Relaxed structures from a DFT study of the etch step *NbCl3 + *Cl → NbCl4(g) (the Nb is an adatom, and takes Cl from the terrace) on Nb(110) with 4.9 Cl per nm² on its terrace

They can include metastable forms and reference structures, such as a clean host or a free molecule. Learned potentials proposed many of the starting structures, and made any amorphous part.

A slab (Cl9Nb65), relaxed in r2SCAN+rVV10 with the first 32 atoms held:
74
Lattice="11.4108 0 0 -3.8036 10.7582 0 0 0 22.5" pbc="T T F"
Nb 0.951 1.345 6
Nb 3.804 1.345 6
Nb 6.656 1.345 6
Nb 9.509 1.345 6
Nb 0 4.034 6
Nb 2.853 4.034 6
Nb 5.705 4.034 6
Nb 8.558 4.034 6
Nb -0.951 6.724 6
Nb 1.902 6.724 6
Nb 4.755 6.724 6
Nb 7.607 6.724 6
Nb -1.902 9.413 6
Nb 0.951 9.413 6
Nb 3.804 9.413 6
Nb 6.656 9.413 6
Nb 0 0 8.329
Nb 2.853 0 8.329
Nb 5.705 0 8.329
Nb 8.558 0 8.329
Nb -0.951 2.69 8.329
Nb 1.902 2.69 8.329
Nb 4.755 2.69 8.329
Nb 7.607 2.69 8.329
Nb -1.902 5.379 8.329
Nb 0.951 5.379 8.329
Nb 3.804 5.379 8.329
Nb 6.656 5.379 8.329
Nb -2.853 8.069 8.329
Nb 0 8.069 8.329
Nb 2.853 8.069 8.329
Nb 5.705 8.069 8.329
Nb 6.689 1.348 10.646
Nb 2.795 4.031 10.578
Nb 0.002 4.057 10.648
Nb 5.7 4.052 10.57
Nb 4.75 6.746 10.616
Nb 1.898 6.771 10.621
Nb 0.969 9.418 10.65
Nb 3.782 9.389 10.627
Nb 3.805 1.335 10.654
Nb 9.505 1.322 10.669
Nb 0.946 1.352 10.699
Nb 8.591 4.007 10.674
Nb -0.958 6.712 10.657
Nb 7.604 6.752 10.661
Nb -1.894 9.407 10.674
Nb 6.653 9.425 10.671
Nb 4.676 2.756 12.808
Nb 6.653 5.42 12.797
Nb -0.906 2.678 12.91
Nb 3.73 5.435 12.862
Nb 0.964 5.465 12.881
Nb -0.934 10.731 12.901
Nb 4.709 10.67 12.864
Nb 5.757 0.035 13.033
Nb -2.843 8.089 13.004
Nb 0.017 8.059 13.04
Nb 2.84 8.132 13.04
Nb 1.911 2.742 13.065
Nb 7.647 2.674 13.1
Nb -1.85 5.364 13.094
Nb 5.683 8.079 13.096
Nb -3.776 10.748 13.127
Cl 9.386 1.314 14.781
Cl 0.111 4.066 14.825
Nb 5.251 4.414 14.765
Cl 1.685 0.95 14.92
Cl -1.415 7.156 14.922
Cl 1.332 9.198 14.916
Cl 5.903 1.89 14.964
Cl 7.896 4.535 14.986
Cl 4.236 6.868 14.995
Cl 7.131 8.965 14.969

A slab (Cl9Nb65), relaxed in r2SCAN+rVV10 with the first 32 atoms held:
74
Lattice="11.4108 0 0 -3.8036 10.7582 0 0 0 22.5" pbc="T T F"
Nb 0.951 1.345 6
Nb 3.804 1.345 6
Nb 6.656 1.345 6
Nb 9.509 1.345 6
Nb 0 4.034 6
Nb 2.853 4.034 6
Nb 5.705 4.034 6
Nb 8.558 4.034 6
Nb -0.951 6.724 6
Nb 1.902 6.724 6
Nb 4.755 6.724 6
Nb 7.607 6.724 6
Nb -1.902 9.413 6
Nb 0.951 9.413 6
Nb 3.804 9.413 6
Nb 6.656 9.413 6
Nb 0 0 8.329
Nb 2.853 0 8.329
Nb 5.705 0 8.329
Nb 8.558 0 8.329
Nb -0.951 2.69 8.329
Nb 1.902 2.69 8.329
Nb 4.755 2.69 8.329
Nb 7.607 2.69 8.329
Nb -1.902 5.379 8.329
Nb 0.951 5.379 8.329
Nb 3.804 5.379 8.329
Nb 6.656 5.379 8.329
Nb -2.853 8.069 8.329
Nb 0 8.069 8.329
Nb 2.853 8.069 8.329
Nb 5.705 8.069 8.329
Nb 0 4.037 10.65
Nb 2.871 4.005 10.609
Nb 5.714 4.013 10.58
Nb 8.558 4.057 10.59
Nb 1.916 6.722 10.598
Nb 4.785 6.713 10.612
Nb 7.602 6.703 10.635
Nb 0.957 1.342 10.704
Nb 6.644 1.337 10.667
Nb 9.499 1.334 10.657
Nb 3.827 1.355 10.653
Nb -0.974 6.749 10.694
Nb -1.909 9.423 10.651
Nb 0.914 9.421 10.673
Nb 3.805 9.406 10.684
Nb 6.671 9.399 10.707
Nb 1.013 5.326 12.828
Nb 4.837 2.69 12.942
Nb 7.635 2.746 12.922
Nb 10.377 2.741 12.872
Nb 3.903 5.301 12.93
Nb 6.705 5.258 12.903
Nb 2.924 8.02 12.852
Nb 8.539 8.072 12.93
Nb 2.846 0.037 12.952
Nb 8.531 0.002 12.974
Nb 1.915 2.698 13.043
Nb 9.466 5.362 12.98
Nb 1.851 10.743 13.038
Nb 5.729 8.042 13.056
Nb -0.061 8.134 13.092
Nb 7.59 10.751 13.119
Cl 7.095 1.184 14.836
Cl 7.485 6.676 14.825
Cl 3.583 1.63 14.866
Cl 0.249 1.918 14.881
Cl -0.324 6.191 14.937
Nb 2.284 6.418 14.87
Cl -1.889 9.408 14.852
Cl 5.982 9.761 14.938
Cl 1.629 8.912 15.003
Cl 4.171 5.118 15.571

A slab (Cl9Nb65), relaxed in r2SCAN+rVV10 with the first 32 atoms held:
74
Lattice="11.4108 0 0 -3.8036 10.7582 0 0 0 22.5" pbc="T T F"
Nb 0.951 1.345 6
Nb 3.804 1.345 6
Nb 6.656 1.345 6
Nb 9.509 1.345 6
Nb 0 4.034 6
Nb 2.853 4.034 6
Nb 5.705 4.034 6
Nb 8.558 4.034 6
Nb -0.951 6.724 6
Nb 1.902 6.724 6
Nb 4.755 6.724 6
Nb 7.607 6.724 6
Nb -1.902 9.413 6
Nb 0.951 9.413 6
Nb 3.804 9.413 6
Nb 6.656 9.413 6
Nb 0 0 8.329
Nb 2.853 0 8.329
Nb 5.705 0 8.329
Nb 8.558 0 8.329
Nb -0.951 2.69 8.329
Nb 1.902 2.69 8.329
Nb 4.755 2.69 8.329
Nb 7.607 2.69 8.329
Nb -1.902 5.379 8.329
Nb 0.951 5.379 8.329
Nb 3.804 5.379 8.329
Nb 6.656 5.379 8.329
Nb -2.853 8.069 8.329
Nb 0 8.069 8.329
Nb 2.853 8.069 8.329
Nb 5.705 8.069 8.329
Nb 6.689 1.347 10.646
Nb 2.794 4.031 10.578
Nb 0.001 4.059 10.648
Nb 5.699 4.052 10.57
Nb 4.75 6.745 10.615
Nb 1.898 6.772 10.622
Nb 0.969 9.417 10.65
Nb 3.782 9.389 10.628
Nb 3.803 1.334 10.652
Nb 9.505 1.324 10.668
Nb 0.946 1.352 10.697
Nb 8.59 4.008 10.675
Nb -0.959 6.713 10.659
Nb 7.602 6.753 10.662
Nb -1.895 9.408 10.672
Nb 6.652 9.427 10.67
Nb 4.674 2.754 12.804
Nb 6.649 5.42 12.8
Nb -0.909 2.679 12.91
Nb 3.729 5.435 12.861
Nb 0.964 5.466 12.882
Nb -0.936 10.731 12.9
Nb 4.708 10.672 12.863
Nb 5.757 0.035 13.032
Nb -2.843 8.09 13.005
Nb 0.017 8.059 13.04
Nb 2.84 8.131 13.042
Nb 1.91 2.743 13.063
Nb 7.647 2.674 13.099
Nb -1.851 5.366 13.095
Nb 5.683 8.079 13.095
Nb -3.776 10.75 13.125
Cl 9.385 1.317 14.782
Cl 0.107 4.068 14.825
Nb 5.242 4.408 14.763
Cl 1.684 0.951 14.918
Cl -1.418 7.158 14.923
Cl 1.331 9.199 14.916
Cl 5.901 1.89 14.962
Cl 7.892 4.536 14.986
Cl 4.241 6.868 14.995
Cl 7.128 8.969 14.967

A slab (Cl5Nb64), relaxed in r2SCAN+rVV10 with the first 32 atoms held:
69
Lattice="11.4108 0 0 -3.8036 10.7582 0 0 0 22.5" pbc="T T F"
Nb 0.951 1.345 6
Nb 3.804 1.345 6
Nb 6.656 1.345 6
Nb 9.509 1.345 6
Nb 0 4.034 6
Nb 2.853 4.034 6
Nb 5.705 4.034 6
Nb 8.558 4.034 6
Nb -0.951 6.724 6
Nb 1.902 6.724 6
Nb 4.755 6.724 6
Nb 7.607 6.724 6
Nb -1.902 9.413 6
Nb 0.951 9.413 6
Nb 3.804 9.413 6
Nb 6.656 9.413 6
Nb 0 0 8.329
Nb 2.853 0 8.329
Nb 5.705 0 8.329
Nb 8.558 0 8.329
Nb -0.951 2.69 8.329
Nb 1.902 2.69 8.329
Nb 4.755 2.69 8.329
Nb 7.607 2.69 8.329
Nb -1.902 5.379 8.329
Nb 0.951 5.379 8.329
Nb 3.804 5.379 8.329
Nb 6.656 5.379 8.329
Nb -2.853 8.069 8.329
Nb 0 8.069 8.329
Nb 2.853 8.069 8.329
Nb 5.705 8.069 8.329
Nb 3.807 1.322 10.644
Nb 0.954 1.366 10.64
Nb 6.65 1.361 10.619
Nb 5.701 4.039 10.62
Nb 1.912 6.738 10.629
Nb 4.746 6.711 10.604
Nb 3.805 9.408 10.65
Nb 9.486 1.331 10.681
Nb 0.004 4.042 10.677
Nb 2.858 4.026 10.657
Nb 8.552 4.027 10.658
Nb -0.959 6.691 10.689
Nb 7.6 6.738 10.674
Nb -1.893 9.399 10.698
Nb 0.972 9.403 10.663
Nb 6.649 9.433 10.692
Nb 5.739 0.045 12.93
Nb 0.073 0.06 12.905
Nb 1.936 2.638 12.943
Nb 4.746 2.682 12.879
Nb 7.504 2.731 12.92
Nb 1.05 5.397 12.916
Nb 3.83 5.38 12.865
Nb 6.628 5.395 12.853
Nb 2.9 8.036 12.927
Nb 5.634 8.022 12.929
Nb -0.945 10.753 12.854
Nb 10.448 2.65 13.014
Nb 9.44 5.373 12.98
Nb 0.011 7.982 13.029
Nb 8.521 8.054 13.001
Nb 4.678 10.754 12.991
Cl 0.435 3.816 14.809
Cl 1.368 9.208 14.809
Cl 6.819 9.322 14.76
Cl 8.894 1.73 14.853
Cl -1.472 7.015 14.895

A slab (Cl5Nb64), relaxed in r2SCAN+rVV10 with the first 32 atoms held:
69
Lattice="11.4108 0 0 -3.8036 10.7582 0 0 0 22.5" pbc="T T F"
Nb 0.951 1.345 6
Nb 3.804 1.345 6
Nb 6.656 1.345 6
Nb 9.509 1.345 6
Nb 0 4.034 6
Nb 2.853 4.034 6
Nb 5.705 4.034 6
Nb 8.558 4.034 6
Nb -0.951 6.724 6
Nb 1.902 6.724 6
Nb 4.755 6.724 6
Nb 7.607 6.724 6
Nb -1.902 9.413 6
Nb 0.951 9.413 6
Nb 3.804 9.413 6
Nb 6.656 9.413 6
Nb 0 0 8.329
Nb 2.853 0 8.329
Nb 5.705 0 8.329
Nb 8.558 0 8.329
Nb -0.951 2.69 8.329
Nb 1.902 2.69 8.329
Nb 4.755 2.69 8.329
Nb 7.607 2.69 8.329
Nb -1.902 5.379 8.329
Nb 0.951 5.379 8.329
Nb 3.804 5.379 8.329
Nb 6.656 5.379 8.329
Nb -2.853 8.069 8.329
Nb 0 8.069 8.329
Nb 2.853 8.069 8.329
Nb 5.705 8.069 8.329
Nb 9.511 1.349 10.597
Nb 1.898 6.72 10.597
Nb 7.603 6.726 10.597
Nb 0.96 1.343 10.664
Nb 3.814 1.337 10.654
Nb 6.658 1.341 10.68
Nb -0.005 4.038 10.699
Nb 2.857 4.026 10.664
Nb 5.703 4.042 10.679
Nb 8.547 4.037 10.653
Nb -0.958 6.734 10.653
Nb 4.759 6.725 10.659
Nb -1.911 9.412 10.679
Nb 0.955 9.412 10.68
Nb 3.811 9.408 10.691
Nb 6.657 9.409 10.658
Nb 1.912 2.683 12.815
Nb 7.648 2.656 12.823
Nb 0.045 8.042 12.823
Nb 11.369 0.033 12.922
Nb 8.63 0.056 12.946
Nb 3.758 5.407 12.923
Nb 9.439 5.428 12.924
Nb 2.824 7.982 12.946
Nb 5.752 8.035 12.866
Nb 10.399 2.636 12.959
Nb 6.695 5.447 12.96
Nb 0.981 5.454 12.959
Nb 8.507 8.009 12.961
Nb 1.932 10.737 13.017
Nb 2.878 0.046 13.053
Nb 4.719 2.65 13.053
Cl -0.383 4.305 14.781
Cl 5.333 4.387 14.822
Cl 3.678 9.502 14.781
Cl -2.358 9.646 14.823
Cl 4.368 0.946 14.959

A slab (Cl5Nb64), relaxed in r2SCAN+rVV10 with the first 32 atoms held:
69
Lattice="11.4108 0 0 -3.8036 10.7582 0 0 0 22.5" pbc="T T F"
Nb 0.951 1.345 6
Nb 3.804 1.345 6
Nb 6.656 1.345 6
Nb 9.509 1.345 6
Nb 0 4.034 6
Nb 2.853 4.034 6
Nb 5.705 4.034 6
Nb 8.558 4.034 6
Nb -0.951 6.724 6
Nb 1.902 6.724 6
Nb 4.755 6.724 6
Nb 7.607 6.724 6
Nb -1.902 9.413 6
Nb 0.951 9.413 6
Nb 3.804 9.413 6
Nb 6.656 9.413 6
Nb 0 0 8.329
Nb 2.853 0 8.329
Nb 5.705 0 8.329
Nb 8.558 0 8.329
Nb -0.951 2.69 8.329
Nb 1.902 2.69 8.329
Nb 4.755 2.69 8.329
Nb 7.607 2.69 8.329
Nb -1.902 5.379 8.329
Nb 0.951 5.379 8.329
Nb 3.804 5.379 8.329
Nb 6.656 5.379 8.329
Nb -2.853 8.069 8.329
Nb 0 8.069 8.329
Nb 2.853 8.069 8.329
Nb 5.705 8.069 8.329
Nb 8.562 4.03 10.595
Nb 0.956 9.411 10.594
Nb 6.656 9.413 10.594
Nb 0.951 1.332 10.676
Nb 9.511 1.346 10.655
Nb 3.794 1.358 10.673
Nb 6.65 1.35 10.697
Nb 0.009 4.031 10.683
Nb 2.843 4.041 10.654
Nb 5.69 4.04 10.674
Nb -0.947 6.72 10.691
Nb 1.907 6.716 10.683
Nb 4.766 6.728 10.676
Nb 7.613 6.725 10.653
Nb -1.901 9.407 10.653
Nb 3.803 9.412 10.655
Nb 10.421 2.728 12.844
Nb 2.802 8.093 12.844
Nb 4.74 2.7 12.904
Nb 7.669 2.757 12.944
Nb 9.456 5.313 12.948
Nb 6.702 5.354 12.905
Nb 0.045 8.14 12.947
Nb 8.51 8.103 12.856
Nb -0.911 10.723 12.905
Nb 1.859 10.678 12.945
Nb 4.814 10.716 12.886
Nb 1.944 2.719 13.045
Nb 3.79 5.33 13.044
Nb 0.934 5.391 13.026
Nb 5.751 8.139 12.956
Nb 7.558 10.69 12.956
Cl 1.321 0.987 14.815
Cl 6.352 1.56 14.768
Cl 5.215 6.495 14.815
Cl -0.808 6.622 14.785
Cl 2.319 4.411 14.959

A slab (Cl9Nb65), relaxed in r2SCAN+rVV10 with the first 32 atoms held:
74
Lattice="11.4108 0 0 -3.8036 10.7582 0 0 0 22.5" pbc="T T F"
Nb 0.951 1.345 6
Nb 3.804 1.345 6
Nb 6.656 1.345 6
Nb 9.509 1.345 6
Nb 0 4.034 6
Nb 2.853 4.034 6
Nb 5.705 4.034 6
Nb 8.558 4.034 6
Nb -0.951 6.724 6
Nb 1.902 6.724 6
Nb 4.755 6.724 6
Nb 7.607 6.724 6
Nb -1.902 9.413 6
Nb 0.951 9.413 6
Nb 3.804 9.413 6
Nb 6.656 9.413 6
Nb 0 0 8.329
Nb 2.853 0 8.329
Nb 5.705 0 8.329
Nb 8.558 0 8.329
Nb -0.951 2.69 8.329
Nb 1.902 2.69 8.329
Nb 4.755 2.69 8.329
Nb 7.607 2.69 8.329
Nb -1.902 5.379 8.329
Nb 0.951 5.379 8.329
Nb 3.804 5.379 8.329
Nb 6.656 5.379 8.329
Nb -2.853 8.069 8.329
Nb 0 8.069 8.329
Nb 2.853 8.069 8.329
Nb 5.705 8.069 8.329
Nb 3.79 1.335 10.627
Nb 0.972 1.355 10.64
Nb 2.887 4.045 10.65
Nb -1 6.726 10.598
Nb 1.869 6.747 10.581
Nb 7.611 6.74 10.627
Nb 6.654 9.39 10.64
Nb 0.933 9.458 10.597
Nb 9.526 1.332 10.661
Nb 6.669 1.36 10.663
Nb -0.018 4.028 10.655
Nb 5.714 4.028 10.686
Nb 8.549 4.017 10.663
Nb 4.756 6.686 10.65
Nb -1.918 9.425 10.695
Nb 3.803 9.432 10.656
Nb 0.872 5.433 12.807
Nb 2.776 8.124 12.807
Nb 4.73 2.59 12.875
Nb 6.741 5.433 12.874
Nb -0.12 8.155 12.949
Nb 0.002 0.002 12.986
Nb 8.627 0.009 12.958
Nb 2.83 0.108 13.034
Nb 10.471 2.623 12.955
Nb 1.963 2.746 13.014
Nb 5.672 7.989 13.009
Nb 8.447 8.057 13.032
Nb 5.696 0.009 13.081
Nb 7.676 2.638 13.126
Nb 3.821 5.366 13.104
Nb 9.496 5.387 13.078
Cl 5.656 4.068 14.737
Nb 1.379 7.093 14.836
Cl 1.205 1.212 14.879
Cl 9.249 3.66 14.949
Cl 6.847 9.231 14.873
Cl 7.241 0.819 14.951
Cl 2.086 4.581 14.986
Cl -1.364 7.057 14.998
Cl 3.983 7.261 14.986
Cl 0.502 9.688 15

A slab (Cl9Nb65), relaxed in r2SCAN+rVV10 with the first 32 atoms held:
74
Lattice="11.4108 0 0 -3.8036 10.7582 0 0 0 22.5" pbc="T T F"
Nb 0.951 1.345 6
Nb 3.804 1.345 6
Nb 6.656 1.345 6
Nb 9.509 1.345 6
Nb 0 4.034 6
Nb 2.853 4.034 6
Nb 5.705 4.034 6
Nb 8.558 4.034 6
Nb -0.951 6.724 6
Nb 1.902 6.724 6
Nb 4.755 6.724 6
Nb 7.607 6.724 6
Nb -1.902 9.413 6
Nb 0.951 9.413 6
Nb 3.804 9.413 6
Nb 6.656 9.413 6
Nb 0 0 8.329
Nb 2.853 0 8.329
Nb 5.705 0 8.329
Nb 8.558 0 8.329
Nb -0.951 2.69 8.329
Nb 1.902 2.69 8.329
Nb 4.755 2.69 8.329
Nb 7.607 2.69 8.329
Nb -1.902 5.379 8.329
Nb 0.951 5.379 8.329
Nb 3.804 5.379 8.329
Nb 6.656 5.379 8.329
Nb -2.853 8.069 8.329
Nb 0 8.069 8.329
Nb 2.853 8.069 8.329
Nb 5.705 8.069 8.329
Nb 9.511 1.331 10.643
Nb 6.685 1.352 10.63
Nb -0.019 4.007 10.621
Nb -0.984 6.713 10.618
Nb 4.74 6.702 10.645
Nb 1.919 6.771 10.573
Nb 0.942 9.449 10.593
Nb 3.82 1.342 10.653
Nb 0.965 1.359 10.66
Nb 2.878 4.019 10.657
Nb 5.716 4.037 10.665
Nb 8.558 4.048 10.656
Nb 7.588 6.746 10.657
Nb -1.922 9.422 10.691
Nb 3.798 9.414 10.689
Nb 6.65 9.405 10.667
Nb 0.932 5.367 12.723
Nb 4.824 2.635 12.906
Nb 10.421 2.645 12.871
Nb 6.654 5.423 12.925
Nb -0.074 8.107 12.95
Nb 8.483 8.064 12.927
Nb 5.745 0.025 12.977
Nb 8.629 0.048 13.018
Nb 2.902 0.078 12.958
Nb 5.658 7.998 12.974
Nb 2.754 8.069 12.966
Nb 0.023 0.055 13.059
Nb 1.98 2.649 13.131
Nb 7.649 2.703 13.068
Nb 3.791 5.378 13.076
Nb 9.464 5.419 13.1
Cl 7.121 1.028 14.902
Cl 3.636 3.571 14.931
Cl 0.207 4.1 14.872
Cl 7.902 4.425 14.942
Nb 1.176 6.692 14.873
Cl 1.159 9.272 14.931
Cl 6.325 9.55 14.855
Cl 1.536 0.833 14.979
Cl -1.441 7.18 15.034
Cl 3.699 6.952 15.146

A slab (Cl9Nb65), relaxed in r2SCAN+rVV10 with the first 32 atoms held:
74
Lattice="11.4108 0 0 -3.8036 10.7582 0 0 0 22.5" pbc="T T F"
Nb 0.951 1.345 6
Nb 3.804 1.345 6
Nb 6.656 1.345 6
Nb 9.509 1.345 6
Nb 0 4.034 6
Nb 2.853 4.034 6
Nb 5.705 4.034 6
Nb 8.558 4.034 6
Nb -0.951 6.724 6
Nb 1.902 6.724 6
Nb 4.755 6.724 6
Nb 7.607 6.724 6
Nb -1.902 9.413 6
Nb 0.951 9.413 6
Nb 3.804 9.413 6
Nb 6.656 9.413 6
Nb 0 0 8.329
Nb 2.853 0 8.329
Nb 5.705 0 8.329
Nb 8.558 0 8.329
Nb -0.951 2.69 8.329
Nb 1.902 2.69 8.329
Nb 4.755 2.69 8.329
Nb 7.607 2.69 8.329
Nb -1.902 5.379 8.329
Nb 0.951 5.379 8.329
Nb 3.804 5.379 8.329
Nb 6.656 5.379 8.329
Nb -2.853 8.069 8.329
Nb 0 8.069 8.329
Nb 2.853 8.069 8.329
Nb 5.705 8.069 8.329
Nb 0.934 1.329 10.649
Nb 6.664 1.334 10.647
Nb 3.818 1.367 10.636
Nb 2.826 4.026 10.598
Nb 5.692 4.028 10.613
Nb 8.568 4.019 10.623
Nb 4.752 6.748 10.618
Nb 7.594 6.714 10.614
Nb 9.484 1.35 10.657
Nb -0.007 4.043 10.654
Nb -0.93 6.727 10.661
Nb 1.916 6.719 10.672
Nb -1.892 9.411 10.677
Nb 0.964 9.405 10.685
Nb 3.791 9.415 10.677
Nb 6.657 9.425 10.663
Nb 2.89 0.053 12.842
Nb 6.695 5.427 12.829
Nb 8.523 8.012 12.841
Nb 8.538 0.021 12.922
Nb 10.407 2.683 12.916
Nb 0.952 5.381 12.941
Nb 1.856 2.653 12.994
Nb 4.694 2.692 12.953
Nb 7.615 2.682 13.031
Nb -1.834 5.377 13.019
Nb 3.79 5.375 12.962
Nb 2.852 8.037 13.013
Nb 5.726 0.005 13.074
Nb 0.054 8.054 13.12
Nb 5.713 8.065 13.061
Nb 7.594 10.747 13.094
Cl -1.912 9.42 14.738
Cl 0.339 1.839 14.904
Nb 5.528 4.347 14.897
Cl 6.005 9.811 14.924
Cl 6.111 1.821 15.034
Cl 3.044 3.835 14.962
Cl 8.078 4.447 14.973
Cl -0.378 6.239 14.951
Cl 4.451 6.83 15.018
Cl 1.581 9.102 14.972
